Relaxed crystal structures

HgMoO4 (Pmn21), relaxed in r2SCAN:
{"group": "Pmn2_1", "cell": {"a": 6.942, "b": 5.971, "c": 4.581}, "sites": [["Hg", "2a", 0, 0.1716, 0], ["Mo", "2a", 0, 0.6746, 0.5778], ["O", "2a", 0, 0.393, 0.4761], ["O", "2a", 0, 0.6704, 0.9547], ["O", "4b", 0.2099, 0.8329, 0.4684]]}

SnWO4 (Pmmn), relaxed in r2SCAN:
{"group": "Pmmn", "origin": 2, "cell": {"a": 5.909, "b": 7.379, "c": 5.205}, "sites": [["Sn", "2a", 0.25, 0.25, 0.109], ["W", "2b", 0.25, 0.75, 0.4058], ["O", "4e", 0.25, 0.5573, 0.2046], ["O", "4f", 0.5023, 0.25, 0.3981]]}

BiVO4 (Pmn21), relaxed in r2SCAN:
{"group": "Pmn2_1", "cell": {"a": 6.97, "b": 5.153, "c": 4.96}, "sites": [["Bi", "2a", 0, 0.0762, 0], ["V", "2a", 0, 0.6516, 0.4467], ["O", "2a", 0, 0.3336, 0.3673], ["O", "2a", 0, 0.6792, 0.7863], ["O", "4b", 0.1894, 0.824, 0.3043]]}

Tl2TeO3 (Pmn21), relaxed in r2SCAN:
{"group": "Pmn2_1", "cell": {"a": 6.339, "b": 10.829, "c": 3.787}, "sites": [["Tl", "2a", 0, 0.5669, 0.3743], ["Tl", "2a", 0, 0.9019, 0.5], ["Te", "2a", 0, 0.2356, -0.0539], ["O", "2a", 0, 0.406, -0.1294], ["O", "4b", 0.2327, 0.2291, 0.2595]]}

RbTlTeO3 (Pmn21), relaxed in r2SCAN:
{"group": "Pmn2_1", "cell": {"a": 6.507, "b": 10.421, "c": 4.027}, "sites": [["Tl", "2a", 0, 0.5827, 0.3743], ["Rb", "2a", 0, 0.9134, 0.8836], ["Te", "2a", 0, 0.2562, 0.0814], ["O", "2a", 0, 0.4219, -0.1199], ["O", "4b", 0.2198, 0.1755, -0.127]]}

BiVO4 (Pmn21), relaxed in PBEsol:
{"group": "Pmn2_1", "cell": {"a": 6.908, "b": 5.157, "c": 4.977}, "sites": [["Bi", "2a", 0, 0.0732, 0], ["V", "2a", 0, 0.6506, 0.4445], ["O", "2a", 0, 0.333, 0.3645], ["O", "2a", 0, 0.6794, 0.7829], ["O", "4b", 0.192, 0.8219, 0.3023]]}

BiAsO4 (Pmn21), relaxed in r2SCAN:
{"group": "Pmn2_1", "cell": {"a": 7.093, "b": 5.032, "c": 4.905}, "sites": [["Bi", "2a", 0, 0.1026, 0], ["As", "2a", 0, 0.6631, 0.4611], ["O", "2a", 0, 0.3372, 0.4007], ["O", "2a", 0, 0.6906, 0.803], ["O", "4b", 0.1819, 0.8334, 0.3123]]}

VSbO4 (Pmn21), relaxed in r2SCAN:
{"group": "Pmn2_1", "cell": {"a": 7.052, "b": 5.152, "c": 5.498}, "sites": [["Sb", "2a", 0, 0.7243, 0], ["V", "2a", 0, 0.2114, 0.4046], ["O", "2a", 0, 0.3671, 0.1254], ["O", "2a", 0, 0.8829, 0.3302], ["O", "4b", 0.1951, 0.292, 0.5646]]}

VSbO4 (Pmn21), relaxed in PBEsol:
{"group": "Pmn2_1", "cell": {"a": 7.057, "b": 5.164, "c": 5.515}, "sites": [["Sb", "2a", 0, 0.7236, 0], ["V", "2a", 0, 0.2099, 0.4024], ["O", "2a", 0, 0.3642, 0.124], ["O", "2a", 0, 0.8817, 0.3313], ["O", "4b", 0.1952, 0.2912, 0.5619]]}

BiVO4 (Pmn21), relaxed in r2SCAN:
{"group": "Pmn2_1", "cell": {"a": 7.24, "b": 4.795, "c": 5.305}, "sites": [["Bi", "2a", 0, 0.703, 0], ["V", "2a", 0, 0.1769, 0.4365], ["O", "2a", 0, 0.2846, 0.1235], ["O", "2a", 0, 0.82, 0.3972], ["O", "4b", 0.1903, 0.2854, 0.5935]]}

PbSeO4 (Pmn21), relaxed in r2SCAN:
{"group": "Pmn2_1", "cell": {"a": 7.484, "b": 5.09, "c": 5.112}, "sites": [["Pb", "2a", 0, 0.1443, 0], ["Se", "2a", 0, 0.6614, 0.4894], ["O", "2a", 0, 0.3414, 0.4441], ["O", "2a", 0, 0.6984, 0.8104], ["O", "4b", 0.1744, 0.8045, 0.3514]]}

PbMoO4 (Pmn21), relaxed in r2SCAN:
{"group": "Pmn2_1", "cell": {"a": 7.556, "b": 5.602, "c": 4.683}, "sites": [["Pb", "2a", 0, 0.1173, 0], ["Mo", "2a", 0, 0.6067, 0.5405], ["O", "2a", 0, 0.2982, 0.4366], ["O", "2a", 0, 0.582, 0.9152], ["O", "4b", 0.1869, 0.7731, 0.4331]]}

AgTcO4 (Pmn21), relaxed in PBEsol:
{"group": "Pmn2_1", "cell": {"a": 7.009, "b": 5.142, "c": 5.029}, "sites": [["Ag", "2a", 0, 0.1204, 0], ["Tc", "2a", 0, 0.6558, 0.4985], ["O", "2a", 0, 0.3344, 0.4038], ["O", "2a", 0, 0.679, 0.8408], ["O", "4b", 0.2014, 0.8092, 0.3769]]}

AgTcO4 (Pmn21), relaxed in r2SCAN:
{"group": "Pmn2_1", "cell": {"a": 7.054, "b": 5.155, "c": 5.042}, "sites": [["Ag", "2a", 0, 0.1096, 0], ["Tc", "2a", 0, 0.6423, 0.4971], ["O", "2a", 0, 0.3201, 0.411], ["O", "2a", 0, 0.673, 0.8373], ["O", "4b", 0.1989, 0.7925, 0.3711]]}
